Relaxed structures from a DFT study of interstitial C next to interstitial O in SiC (P63mc); 4H polytype

They can include metastable forms, forms that only their symmetry keeps from distorting, and reference structures, such as a clean host or a free molecule. Many lattices were held, and may come from another functional. Learned potentials proposed many of the starting structures, and made any amorphous part.

A supercell with the defect (49 C, 1 O and 48 Si atoms, charge +2), relaxed in HSE06:
98
Lattice="9.2337 5.3311 0 -9.2337 5.3311 0 0 5.3311 10.0772" pbc="T T T"
Si -9.218 5.327 0.002
Si -6.149 5.334 0.011
Si 3.072 5.335 0.012
Si 6.14 5.327 0
Si -4.635 7.985 0.024
Si -1.538 7.994 0.018
Si 1.558 7.986 0.025
C -1.539 2.566 1.775
C -3.082 5.322 1.844
C 0.003 5.322 1.846
C 1.561 2.672 1.868
C -6.147 5.313 1.903
C 3.069 5.313 1.903
C 6.143 5.273 1.864
C -4.622 7.962 1.906
C -1.539 7.969 1.905
C 1.544 7.962 1.907
C 4.594 8.003 1.867
C 0.013 10.606 1.867
Si -1.539 4.385 2.167
Si 0.074 1.708 2.388
Si 6.082 7.036 2.385
Si -4.602 4.435 2.52
Si 1.526 4.436 2.52
Si 4.601 4.405 2.517
Si -6.155 7.088 2.528
Si -3.075 7.085 2.524
Si -0.001 7.085 2.524
Si 3.079 7.088 2.528
Si -1.538 9.746 2.506
Si 1.556 9.737 2.518
O -1.541 3.91 3.77
C 6.045 6.974 4.269
C 0.106 12.309 4.273
C 1.502 4.445 4.426
C -6.171 7.097 4.421
C -3.083 7.104 4.427
C 0.007 7.105 4.427
C 3.093 7.098 4.422
Si 7.69 7.624 4.399
C -4.643 9.735 4.41
C 1.566 9.736 4.411
C -1.538 9.752 4.402
C 4.657 9.775 4.427
Si 3.08 5.327 5.044
Si -7.707 7.995 5.033
Si -4.644 7.987 5.046
Si -1.539 7.991 5.045
Si 1.567 7.988 5.047
Si 4.629 7.994 5.033
Si -3.107 10.594 5.013
Si 0.028 10.596 5.015
Si 3.077 10.659 5.046
C -1.535 4.503 5.086
Si -3.198 5.435 5.208
Si 0.123 5.436 5.207
C 7.692 8.622 5.843
C -4.633 8.027 6.931
C -1.539 8.013 6.927
C 1.554 8.027 6.931
C 4.643 8.021 6.926
C -6.157 10.688 6.93
C -3.076 10.698 6.896
C -0.003 10.698 6.898
C 3.078 10.689 6.931
C 1.511 13.352 6.926
C 0.055 5.403 7.046
C 6.1 10.734 7.046
C -1.536 13.489 7.147
Si -3.084 8.911 7.541
Si 0.004 8.911 7.542
Si -1.54 11.579 7.546
Si -1.54 6.255 7.596
Si 1.585 6.281 7.618
Si -6.165 8.915 7.557
Si 3.084 8.917 7.558
Si -4.617 11.572 7.55
Si 1.536 11.572 7.551
Si 4.57 11.612 7.618
Si 6.065 8.98 7.684
Si 0.088 14.312 7.687
C -6.169 8.899 9.449
C -3.081 8.89 9.43
C 0.002 8.89 9.43
C 3.09 8.899 9.449
C -4.625 11.558 9.44
C -1.54 11.563 9.431
C 1.546 11.559 9.441
C -1.539 6.186 9.45
C 1.557 6.24 9.491
C 6.13 8.881 9.521
C 4.597 11.572 9.489
C 0.026 14.214 9.523
Si -1.539 7.957 9.987
Si -3.092 10.675 10.025
Si 0.014 10.675 10.026
Si -4.633 8.019 10.061
Si 1.555 8.019 10.062

A supercell with the defect (49 C, 1 O and 48 Si atoms, charge +2), relaxed in PBEsol:
98
Lattice="9.2337 5.3311 0 -9.2337 5.3311 0 0 5.3311 10.0772" pbc="T T T"
Si -9.218 5.328 0.003
Si -6.15 5.334 0.013
Si 3.073 5.335 0.013
Si 6.14 5.327 0
Si -4.637 7.984 0.025
Si -1.537 7.994 0.019
Si 1.56 7.985 0.027
C -1.539 2.565 1.776
C -3.086 5.326 1.841
C 0.007 5.326 1.843
C 1.562 2.676 1.868
C -6.147 5.314 1.904
C 3.07 5.314 1.903
C 6.144 5.272 1.865
C -4.623 7.961 1.907
C -1.539 7.97 1.906
C 1.545 7.962 1.908
C 4.592 8.006 1.866
C 0.012 10.606 1.869
Si -1.539 4.391 2.154
Si 0.073 1.71 2.386
Si 6.082 7.038 2.383
Si -4.602 4.437 2.52
Si 1.526 4.438 2.521
Si 4.601 4.405 2.518
Si -6.156 7.088 2.529
Si -3.076 7.086 2.524
Si 0 7.087 2.524
Si 3.08 7.089 2.529
Si -1.538 9.747 2.507
Si 1.557 9.737 2.519
O -1.542 3.91 3.765
C 6.033 6.969 4.267
C 0.116 12.306 4.273
C 1.501 4.445 4.423
C -6.172 7.096 4.421
C -3.083 7.106 4.424
C 0.007 7.108 4.425
C 3.094 7.097 4.423
Si 7.688 7.611 4.401
C -4.645 9.732 4.409
C 1.568 9.734 4.411
C -1.538 9.754 4.402
C 4.658 9.776 4.425
Si 3.078 5.327 5.044
Si -7.707 7.996 5.035
Si -4.645 7.985 5.046
Si -1.539 7.992 5.044
Si 1.567 7.986 5.047
Si 4.63 7.995 5.035
Si -3.109 10.591 5.015
Si 0.03 10.594 5.017
Si 3.079 10.658 5.045
C -1.534 4.503 5.089
Si -3.199 5.437 5.206
Si 0.125 5.438 5.205
C 7.691 8.619 5.845
C -4.633 8.028 6.93
C -1.54 8.013 6.927
C 1.554 8.028 6.931
C 4.643 8.02 6.925
C -6.159 10.687 6.929
C -3.077 10.698 6.897
C -0.002 10.697 6.899
C 3.08 10.689 6.93
C 1.511 13.351 6.925
C 0.054 5.402 7.047
C 6.101 10.732 7.047
C -1.535 13.485 7.155
Si -3.084 8.912 7.54
Si 0.004 8.911 7.541
Si -4.618 11.571 7.549
Si -1.54 11.58 7.546
Si -1.54 6.254 7.594
Si 1.586 6.282 7.619
Si -6.167 8.915 7.557
Si 3.086 8.917 7.557
Si 1.537 11.572 7.551
Si 4.569 11.613 7.619
Si 6.065 8.978 7.685
Si 0.088 14.31 7.688
C -6.169 8.899 9.448
C -3.08 8.89 9.43
C 0.001 8.89 9.431
C 3.09 8.899 9.449
C -4.628 11.558 9.438
C -1.539 11.563 9.432
C 1.549 11.559 9.439
C -1.539 6.183 9.45
C 1.557 6.241 9.493
C 6.13 8.88 9.525
C 4.598 11.572 9.491
C 0.027 14.213 9.527
Si -1.539 7.957 9.984
Si -3.093 10.676 10.023
Si 0.015 10.676 10.024
Si -4.632 8.021 10.06
Si 1.555 8.021 10.062

A supercell with the defect (49 C, 1 O and 48 Si atoms, charge +2), relaxed in RPBE:
98
Lattice="9.2337 5.3311 0 -9.2337 5.3311 0 0 5.3311 10.0772" pbc="T T T"
Si -9.217 5.328 0.002
Si -6.149 5.334 0.013
Si 3.073 5.335 0.013
Si 6.14 5.327 0
Si -4.637 7.984 0.025
Si -1.538 7.993 0.02
Si 1.56 7.985 0.027
C -1.539 2.564 1.773
C -3.087 5.326 1.84
C 0.008 5.327 1.842
C 1.562 2.676 1.868
C -6.147 5.314 1.904
C 3.07 5.314 1.903
C 6.144 5.271 1.865
C -4.623 7.961 1.907
C -1.539 7.969 1.907
C 1.545 7.962 1.908
C 4.593 8.006 1.866
C 0.012 10.605 1.868
Si -1.539 4.392 2.148
Si 0.073 1.709 2.386
Si 6.082 7.037 2.383
Si -4.602 4.437 2.52
Si 1.526 4.438 2.521
Si 4.601 4.405 2.518
Si -6.156 7.088 2.529
Si -3.076 7.086 2.523
Si 0 7.086 2.524
Si 3.08 7.088 2.529
Si -1.538 9.747 2.507
Si 1.557 9.737 2.519
O -1.542 3.915 3.761
C 6.034 6.969 4.267
C 0.116 12.306 4.273
C 1.501 4.445 4.423
C -6.172 7.096 4.421
C -3.082 7.105 4.424
C 0.007 7.107 4.424
C 3.093 7.097 4.423
Si 7.688 7.614 4.396
C -4.645 9.733 4.41
C 1.568 9.735 4.411
C -1.538 9.753 4.402
C 4.658 9.775 4.425
Si 3.079 5.326 5.044
Si -7.706 7.996 5.035
Si -4.644 7.985 5.046
Si -1.539 7.991 5.044
Si 1.567 7.986 5.047
Si 4.629 7.995 5.035
Si -3.108 10.591 5.015
Si 0.029 10.594 5.017
Si 3.079 10.658 5.045
C -1.535 4.51 5.098
Si -3.201 5.437 5.208
Si 0.127 5.439 5.207
C 7.691 8.615 5.845
C -4.633 8.028 6.93
C -1.54 8.013 6.927
C 1.554 8.028 6.931
C 4.643 8.02 6.925
C -6.158 10.687 6.929
C -3.076 10.699 6.897
C -0.003 10.698 6.899
C 3.079 10.689 6.93
C 1.511 13.351 6.925
C 6.099 10.733 7.05
C 0.056 5.403 7.05
C -1.535 13.482 7.158
Si -3.084 8.912 7.54
Si 0.004 8.911 7.541
Si -4.618 11.572 7.549
Si -1.54 11.578 7.547
Si -1.54 6.254 7.595
Si 1.587 6.283 7.619
Si -6.167 8.915 7.557
Si 3.086 8.917 7.557
Si 1.537 11.572 7.55
Si 4.568 11.614 7.619
Si 6.065 8.978 7.686
Si 0.089 14.309 7.689
C -6.169 8.9 9.448
C -3.081 8.89 9.429
C 0.002 8.89 9.43
C 3.09 8.9 9.449
C -4.628 11.559 9.437
C -1.54 11.562 9.432
C 1.549 11.56 9.439
C -1.539 6.183 9.45
C 1.557 6.241 9.493
C 6.13 8.88 9.525
C 4.597 11.572 9.491
C 0.027 14.212 9.528
Si -1.539 7.957 9.982
Si -3.093 10.676 10.022
Si 0.016 10.676 10.024
Si -4.633 8.021 10.06
Si 1.555 8.021 10.062

A supercell with the defect (49 C, 1 O and 48 Si atoms, charge +2), relaxed in r2SCAN:
98
Lattice="9.2337 5.3311 0 -9.2337 5.3311 0 0 5.3311 10.0772" pbc="T T T"
Si -9.217 5.328 0.003
Si -6.148 5.335 0.012
Si 3.071 5.335 0.012
Si 6.139 5.327 0.001
Si -4.636 7.986 0.024
Si -1.537 7.994 0.019
Si 1.559 7.987 0.025
C -1.539 2.568 1.771
C -3.082 5.323 1.843
C 0.004 5.324 1.845
C 1.561 2.672 1.868
C -6.146 5.314 1.903
C 3.068 5.314 1.903
C 6.143 5.274 1.865
C -4.622 7.963 1.906
C -1.539 7.97 1.905
C 1.545 7.963 1.907
C 4.594 8.003 1.867
C 0.013 10.607 1.867
Si -1.539 4.389 2.164
Si 0.072 1.709 2.388
Si 6.083 7.038 2.386
Si -4.601 4.435 2.52
Si 1.525 4.436 2.52
Si 4.6 4.406 2.518
Si -6.155 7.089 2.527
Si -3.075 7.086 2.524
Si -0.001 7.086 2.524
Si 3.079 7.089 2.528
Si -1.538 9.746 2.507
Si 1.557 9.738 2.519
O -1.541 3.91 3.764
C 6.046 6.973 4.269
C 0.106 12.308 4.273
C 1.501 4.442 4.425
C -6.171 7.096 4.421
C -3.083 7.101 4.426
C 0.008 7.103 4.427
C 3.093 7.097 4.422
Si 7.69 7.625 4.398
C -4.642 9.734 4.41
C -1.538 9.749 4.402
C 1.565 9.735 4.411
C 4.658 9.773 4.427
Si 3.08 5.325 5.044
Si -7.708 7.993 5.035
Si -4.644 7.987 5.046
Si -1.539 7.988 5.044
Si 1.567 7.987 5.046
Si 4.63 7.992 5.035
Si -3.105 10.593 5.013
Si 0.027 10.595 5.015
Si 3.077 10.657 5.045
C -1.535 4.504 5.098
Si -3.199 5.433 5.208
Si 0.124 5.434 5.207
C 7.692 8.616 5.842
C -4.634 8.027 6.93
C -1.54 8.013 6.926
C 1.555 8.028 6.93
C 4.643 8.021 6.927
C -6.156 10.688 6.929
C -3.076 10.698 6.896
C -0.003 10.698 6.898
C 3.077 10.689 6.93
C 1.511 13.352 6.926
C 0.056 5.403 7.047
C 6.098 10.734 7.046
C -1.536 13.49 7.149
Si -3.085 8.911 7.541
Si 0.005 8.911 7.542
Si -1.54 11.579 7.548
Si -1.54 6.255 7.597
Si 1.587 6.282 7.617
Si -6.165 8.916 7.557
Si 3.084 8.917 7.558
Si -4.616 11.572 7.551
Si 1.534 11.573 7.552
Si 4.568 11.613 7.617
Si 6.066 8.98 7.686
Si 0.088 14.311 7.688
C -6.168 8.9 9.449
C -3.081 8.89 9.429
C 0.002 8.89 9.43
C 3.089 8.9 9.449
C -4.625 11.559 9.439
C -1.54 11.563 9.432
C 1.546 11.56 9.441
C -1.539 6.186 9.45
C 1.558 6.24 9.49
C 6.13 8.882 9.522
C 4.596 11.572 9.488
C 0.027 14.214 9.523
Si -1.539 7.957 9.985
Si -3.093 10.676 10.025
Si 0.015 10.676 10.026
Si -4.634 8.019 10.061
Si 1.556 8.019 10.062
